Relaxed structures from a DFT study of the etch step HBr(g) → Br (on 1 Hf) + H (on 1 O) (HBr splitting its H-Br bond, starting over Hf and O) on bare amorphous HfO2

They can include metastable forms and reference structures, such as a clean host or a free molecule. Learned potentials proposed many of the starting structures, and made any amorphous part.

A slab (BrH7Hf28O59), relaxed in r2SCAN+rVV10 with the first 49 atoms held:
95
Lattice="11.0452 0 0 -0.3012 10.8186 0 0 0 27.5" pbc="T T F"
H 3.936 6.808 6
O 4.147 7.473 6.655
H 0.503 1.544 7.021
H 2.618 3.776 7.005
O 1.034 0.885 7.479
O 1.971 3.436 7.627
H 6.892 8.544 7.691
O 1.544 9.102 7.869
O 9.528 8.735 8.066
Hf 3.057 7.979 8.209
H 4.377 10.627 8.22
O 2.018 6.307 8.3
O 4.565 9.685 8.312
O 6.901 8.257 8.61
Hf -0.088 9.996 8.559
O 10.165 4.413 8.75
Hf 2.333 1.742 8.914
O 4.261 1.958 8.916
Hf 1.026 4.792 8.981
H 6.879 6.044 8.958
O 9.872 0.572 9.287
O 6.962 5.309 9.578
O 7.571 2.533 9.751
Hf 8.725 8.243 9.782
O 1.72 0.124 9.932
Hf 5.617 9.168 10.042
O 1.548 3.061 10.13
Hf 8.717 4.309 10.109
O 3.958 7.954 10.117
Hf 5.618 2.347 10.356
O 9.403 6.454 10.389
O 10.53 9.066 10.431
O 5.564 0.263 10.567
Hf 8.797 1.012 10.78
O 7.66 9.826 10.836
O 0.983 5.385 10.872
O 5.046 4.194 10.951
O 6.887 7.56 10.973
O 9.74 2.813 11.215
Hf 6.206 5.764 11.69
O 1.466 8.172 11.661
Hf 0.733 10.249 11.7
Hf -0.152 6.857 11.828
Hf 0.517 3.438 11.92
O 7.726 4.499 11.956
O 4.279 2.079 12.061
O 6.846 1.814 12.203
Hf 3.387 7.977 12.179
O 5.192 9.052 12.168
O 10.009 0.161 12.229
O 1.016 1.502 12.378
O 4.17 6.122 12.355
O 2.847 10.173 12.518
O 10.29 5.047 12.598
Hf 5.13 0.275 12.651
Hf 3.995 3.946 12.741
Hf 7.363 8.738 12.791
O 9.414 8.078 12.852
O 2.024 4.15 13.188
O 6.756 6.883 13.425
Hf 7.493 3.144 13.555
O 6.645 10.445 13.639
O 5.747 4.357 13.679
O 0.489 9.889 13.755
O 0.5 6.793 13.892
Hf 10.725 1.022 14.001
O -0.081 3.113 14.147
O 8.727 1.627 14.196
O 3.048 8.129 14.252
O 4.391 0.392 14.517
O 3.787 3.007 14.611
Hf 10.335 5.099 14.591
O 8.361 4.707 14.674
Hf 10.224 8.55 14.79
Hf 2.306 10.141 14.852
Hf 1.867 3.254 15.04
O 7.923 8.662 14.968
O 1.531 1.251 15.1
Hf 7.555 6.534 15.226
Hf 1.963 6.808 15.307
Hf 7.965 0.025 15.376
O 6.477 2.557 15.375
O 9.684 10.417 15.361
O 3.425 5.442 15.65
O 9.571 6.753 15.624
O 0.902 4.931 15.804
Hf 5.002 4.241 15.87
O 0.993 8.458 15.909
H 7.179 2.513 16.089
Hf 4.778 0.973 16.399
O 6.285 5.704 16.389
O 6.135 10.791 16.598
O 3.01 10.532 16.667
O 4.477 2.838 17.148
Br 8.907 1.913 17.251

A slab (BrH7Hf28O59), relaxed in r2SCAN+rVV10 with the first 49 atoms held:
95
Lattice="11.0452 0 0 -0.3012 10.8186 0 0 0 27.5" pbc="T T F"
H 3.936 6.808 6
O 4.147 7.473 6.655
H 0.503 1.544 7.021
H 2.618 3.776 7.005
O 1.034 0.885 7.479
O 1.971 3.436 7.627
H 6.892 8.544 7.691
O 1.544 9.102 7.869
O 9.528 8.735 8.066
Hf 3.057 7.979 8.209
H 4.377 10.627 8.22
O 2.018 6.307 8.3
O 4.565 9.685 8.312
O 6.901 8.257 8.61
Hf -0.088 9.996 8.559
O 10.165 4.413 8.75
Hf 2.333 1.742 8.914
O 4.261 1.958 8.916
Hf 1.026 4.792 8.981
H 6.879 6.044 8.958
O 9.872 0.572 9.287
O 6.962 5.309 9.578
O 7.571 2.533 9.751
Hf 8.725 8.243 9.782
O 1.72 0.124 9.932
Hf 5.617 9.168 10.042
O 1.548 3.061 10.13
Hf 8.717 4.309 10.109
O 3.958 7.954 10.117
Hf 5.618 2.347 10.356
O 9.403 6.454 10.389
O 10.53 9.066 10.431
O 5.564 0.263 10.567
Hf 8.797 1.012 10.78
O 7.66 9.826 10.836
O 0.983 5.385 10.872
O 5.046 4.194 10.951
O 6.887 7.56 10.973
O 9.74 2.813 11.215
Hf 6.206 5.764 11.69
O 1.466 8.172 11.661
Hf 0.733 10.249 11.7
Hf -0.152 6.857 11.828
Hf 0.517 3.438 11.92
O 7.726 4.499 11.956
O 4.279 2.079 12.061
O 6.846 1.814 12.203
Hf 3.387 7.977 12.179
O 5.192 9.052 12.168
O 9.955 0.171 12.283
O 4.131 6.123 12.336
O 0.998 1.494 12.39
O 2.833 10.192 12.483
Hf 5.102 0.278 12.631
O 10.317 5.05 12.615
Hf 3.984 3.964 12.728
Hf 7.376 8.723 12.757
O 9.425 8.075 12.86
O 2.007 4.152 13.184
O 6.728 6.907 13.423
O 5.724 4.443 13.643
O 6.65 10.43 13.598
Hf 7.404 3.091 13.653
O 0.484 9.901 13.774
O 0.513 6.805 13.907
Hf 10.726 1.013 14.023
O 10.956 3.102 14.175
O 3.066 8.167 14.254
O 8.74 1.64 14.395
O 4.419 0.358 14.504
O 3.755 3.021 14.59
O 8.366 4.727 14.592
Hf 10.353 5.097 14.605
Hf 10.258 8.563 14.808
O 7.933 8.658 14.947
Hf 2.343 10.17 14.911
Hf 1.865 3.241 15.032
O 1.515 1.239 15.134
O 6.273 2.484 15.205
Hf 7.579 6.513 15.186
Hf 2.015 6.811 15.299
Hf 7.64 10.769 15.286
O 9.679 10.433 15.449
O 3.529 5.512 15.625
O 9.569 6.758 15.614
Hf 5.057 4.201 15.823
O 0.962 4.937 15.795
O 1.021 8.458 15.93
Hf 4.925 1.079 16.336
O 6.451 5.566 16.442
O 6.628 0.127 16.696
O 3.117 10.617 16.666
O 4.484 2.866 17.148
H 7.829 4.49 17.233
Br 9.05 3.798 17.628

A slab (BrH7Hf28O59), relaxed in r2SCAN+rVV10 with the first 49 atoms held:
95
Lattice="11.0452 0 0 -0.3012 10.8186 0 0 0 27.5" pbc="T T F"
H 3.936 6.808 6
O 4.147 7.473 6.655
H 0.503 1.544 7.021
H 2.618 3.776 7.005
O 1.034 0.885 7.479
O 1.971 3.436 7.627
H 6.892 8.544 7.691
O 1.544 9.102 7.869
O 9.528 8.735 8.066
Hf 3.057 7.979 8.209
H 4.377 10.627 8.22
O 2.018 6.307 8.3
O 4.565 9.685 8.312
O 6.901 8.257 8.61
Hf -0.088 9.996 8.559
O 10.165 4.413 8.75
Hf 2.333 1.742 8.914
O 4.261 1.958 8.916
Hf 1.026 4.792 8.981
H 6.879 6.044 8.958
O 9.872 0.572 9.287
O 6.962 5.309 9.578
O 7.571 2.533 9.751
Hf 8.725 8.243 9.782
O 1.72 0.124 9.932
Hf 5.617 9.168 10.042
O 1.548 3.061 10.13
Hf 8.717 4.309 10.109
O 3.958 7.954 10.117
Hf 5.618 2.347 10.356
O 9.403 6.454 10.389
O 10.53 9.066 10.431
O 5.564 0.263 10.567
Hf 8.797 1.012 10.78
O 7.66 9.826 10.836
O 0.983 5.385 10.872
O 5.046 4.194 10.951
O 6.887 7.56 10.973
O 9.74 2.813 11.215
Hf 6.206 5.764 11.69
O 1.466 8.172 11.661
Hf 0.733 10.249 11.7
Hf -0.152 6.857 11.828
Hf 0.517 3.438 11.92
O 7.726 4.499 11.956
O 4.279 2.079 12.061
O 6.846 1.814 12.203
Hf 3.387 7.977 12.179
O 5.192 9.052 12.168
O 9.955 0.18 12.29
O 4.14 6.128 12.337
O 1 1.494 12.38
O 2.832 10.19 12.49
Hf 5.104 0.279 12.629
O 10.3 5.053 12.608
Hf 3.983 3.959 12.728
Hf 7.379 8.725 12.753
O 9.425 8.084 12.856
O 2.011 4.17 13.18
O 6.744 6.903 13.415
Hf 7.403 3.095 13.646
O 5.726 4.439 13.635
O 6.657 10.437 13.589
O 0.488 9.91 13.782
O 0.495 6.811 13.9
Hf 10.749 1.031 14.032
O -0.07 3.12 14.162
O 3.061 8.148 14.261
O 8.747 1.659 14.407
O 4.435 0.33 14.508
O 3.771 2.971 14.565
Hf 10.32 5.098 14.597
O 8.34 4.704 14.666
Hf 10.242 8.564 14.808
O 7.927 8.665 14.945
Hf 2.342 10.185 14.908
Hf 1.896 3.312 15.044
O 1.54 1.275 15.123
O 6.281 2.49 15.211
Hf 7.542 6.524 15.201
Hf 1.975 6.806 15.284
Hf 7.642 10.774 15.278
O 9.678 10.44 15.448
O 3.384 5.338 15.556
O 9.553 6.762 15.62
Hf 5.052 4.189 15.803
O 0.886 4.968 15.82
O 1 8.446 15.935
Hf 4.922 1.081 16.331
O 6.257 5.716 16.365
O 6.634 0.14 16.694
O 3.109 10.625 16.669
O 4.483 2.863 17.147
Br 9.372 3.076 17.306
H 10.201 3.351 18.43

A slab (BrH7Hf28O59), relaxed in r2SCAN+rVV10 with the first 49 atoms held:
95
Lattice="11.0452 0 0 -0.3012 10.8186 0 0 0 27.5" pbc="T T F"
H 3.936 6.808 6
O 4.147 7.473 6.655
H 0.503 1.544 7.021
H 2.618 3.776 7.005
O 1.034 0.885 7.479
O 1.971 3.436 7.627
H 6.892 8.544 7.691
O 1.544 9.102 7.869
O 9.528 8.735 8.066
Hf 3.057 7.979 8.209
H 4.377 10.627 8.22
O 2.018 6.307 8.3
O 4.565 9.685 8.312
O 6.901 8.257 8.61
Hf -0.088 9.996 8.559
O 10.165 4.413 8.75
Hf 2.333 1.742 8.914
O 4.261 1.958 8.916
Hf 1.026 4.792 8.981
H 6.879 6.044 8.958
O 9.872 0.572 9.287
O 6.962 5.309 9.578
O 7.571 2.533 9.751
Hf 8.725 8.243 9.782
O 1.72 0.124 9.932
Hf 5.617 9.168 10.042
O 1.548 3.061 10.13
Hf 8.717 4.309 10.109
O 3.958 7.954 10.117
Hf 5.618 2.347 10.356
O 9.403 6.454 10.389
O 10.53 9.066 10.431
O 5.564 0.263 10.567
Hf 8.797 1.012 10.78
O 7.66 9.826 10.836
O 0.983 5.385 10.872
O 5.046 4.194 10.951
O 6.887 7.56 10.973
O 9.74 2.813 11.215
Hf 6.206 5.764 11.69
O 1.466 8.172 11.661
Hf 0.733 10.249 11.7
Hf -0.152 6.857 11.828
Hf 0.517 3.438 11.92
O 7.726 4.499 11.956
O 4.279 2.079 12.061
O 6.846 1.814 12.203
Hf 3.387 7.977 12.179
O 5.192 9.052 12.168
O 9.834 0.151 12.339
O 0.885 1.434 12.328
O 4.143 6.113 12.263
O 2.829 10.174 12.522
Hf 5.109 0.282 12.645
O 10.33 5.017 12.608
Hf 3.993 4.071 12.677
Hf 7.385 8.725 12.744
O 9.404 8.049 12.831
O 2.113 3.668 13.139
O 6.736 6.875 13.4
O 5.715 4.357 13.649
O 6.637 10.427 13.591
Hf 7.431 3.065 13.659
O 0.46 9.88 13.73
O 0.472 6.786 13.898
Hf 10.712 1.009 14.028
O 10.938 3.101 14.241
O 3.12 8.091 14.233
O 4.395 0.389 14.519
O 8.696 1.638 14.469
Hf 10.374 5.114 14.6
O 8.363 4.694 14.67
O 3.439 4.91 14.798
Hf 10.282 8.515 14.787
O 7.911 8.624 14.919
Hf 2.301 10.108 14.862
O 1.532 1.184 15.038
Hf 1.926 3.24 15.106
O 6.162 2.509 15.178
Hf 7.554 6.52 15.181
Hf 7.637 10.71 15.282
Hf 2.138 6.764 15.414
O 9.681 10.394 15.436
O 9.562 6.743 15.648
Hf 5.103 4.164 15.761
O 0.988 4.927 15.804
O 1.039 8.469 15.818
O 3.606 2.693 16.06
O 6.164 5.767 16.27
Hf 4.821 0.972 16.397
O 6.579 0.053 16.63
O 3.099 10.483 16.666
O 3.156 6.723 17.045
H 3.471 7.284 17.754
Br 5.587 2.995 18.237

A slab (BrH7Hf28O59), relaxed in r2SCAN+rVV10 with the first 49 atoms held:
95
Lattice="11.0452 0 0 -0.3012 10.8186 0 0 0 27.5" pbc="T T F"
H 3.936 6.808 6
O 4.147 7.473 6.655
H 0.503 1.544 7.021
H 2.618 3.776 7.005
O 1.034 0.885 7.479
O 1.971 3.436 7.627
H 6.892 8.544 7.691
O 1.544 9.102 7.869
O 9.528 8.735 8.066
Hf 3.057 7.979 8.209
H 4.377 10.627 8.22
O 2.018 6.307 8.3
O 4.565 9.685 8.312
O 6.901 8.257 8.61
Hf -0.088 9.996 8.559
O 10.165 4.413 8.75
Hf 2.333 1.742 8.914
O 4.261 1.958 8.916
Hf 1.026 4.792 8.981
H 6.879 6.044 8.958
O 9.872 0.572 9.287
O 6.962 5.309 9.578
O 7.571 2.533 9.751
Hf 8.725 8.243 9.782
O 1.72 0.124 9.932
Hf 5.617 9.168 10.042
O 1.548 3.061 10.13
Hf 8.717 4.309 10.109
O 3.958 7.954 10.117
Hf 5.618 2.347 10.356
O 9.403 6.454 10.389
O 10.53 9.066 10.431
O 5.564 0.263 10.567
Hf 8.797 1.012 10.78
O 7.66 9.826 10.836
O 0.983 5.385 10.872
O 5.046 4.194 10.951
O 6.887 7.56 10.973
O 9.74 2.813 11.215
Hf 6.206 5.764 11.69
O 1.466 8.172 11.661
Hf 0.733 10.249 11.7
Hf -0.152 6.857 11.828
Hf 0.517 3.438 11.92
O 7.726 4.499 11.956
O 4.279 2.079 12.061
O 6.846 1.814 12.203
Hf 3.387 7.977 12.179
O 5.192 9.052 12.168
O 9.916 0.153 12.294
O 4.128 6.111 12.348
O 0.953 1.481 12.353
O 2.833 10.203 12.493
Hf 5.123 0.272 12.614
O 10.306 5.04 12.592
Hf 7.39 8.718 12.742
Hf 3.959 3.939 12.76
O 9.414 8.064 12.85
O 2.012 4.096 13.2
O 6.756 6.897 13.414
O 6.663 10.423 13.587
Hf 7.416 3.093 13.67
O 5.71 4.456 13.682
O 0.478 9.875 13.743
O 0.51 6.846 13.872
Hf 10.717 1.008 14.003
O 10.938 3.093 14.238
O 3.082 8.177 14.232
O 8.717 1.634 14.404
O 4.452 0.374 14.479
Hf 10.379 5.118 14.564
O 8.386 4.696 14.67
O 3.736 3.045 14.769
Hf 10.278 8.564 14.796
O 7.953 8.659 14.939
Hf 2.351 10.175 14.874
O 1.53 1.16 15.009
O 6.278 2.542 15.241
Hf 1.81 3.167 15.204
Hf 7.621 6.542 15.181
Hf 2.021 6.827 15.293
Hf 7.651 10.746 15.271
O 9.689 10.436 15.44
O 9.61 6.763 15.619
O 0.973 5.041 15.712
O 3.588 5.61 15.687
Hf 5.116 4.359 15.776
O 1.048 8.487 15.911
Hf 4.942 1.109 16.275
O 6.376 5.767 16.4
O 6.587 0.115 16.641
O 3.145 10.684 16.634
O 4.813 2.974 17.35
Br 1.709 2.829 17.796
H 4.003 3.084 17.883
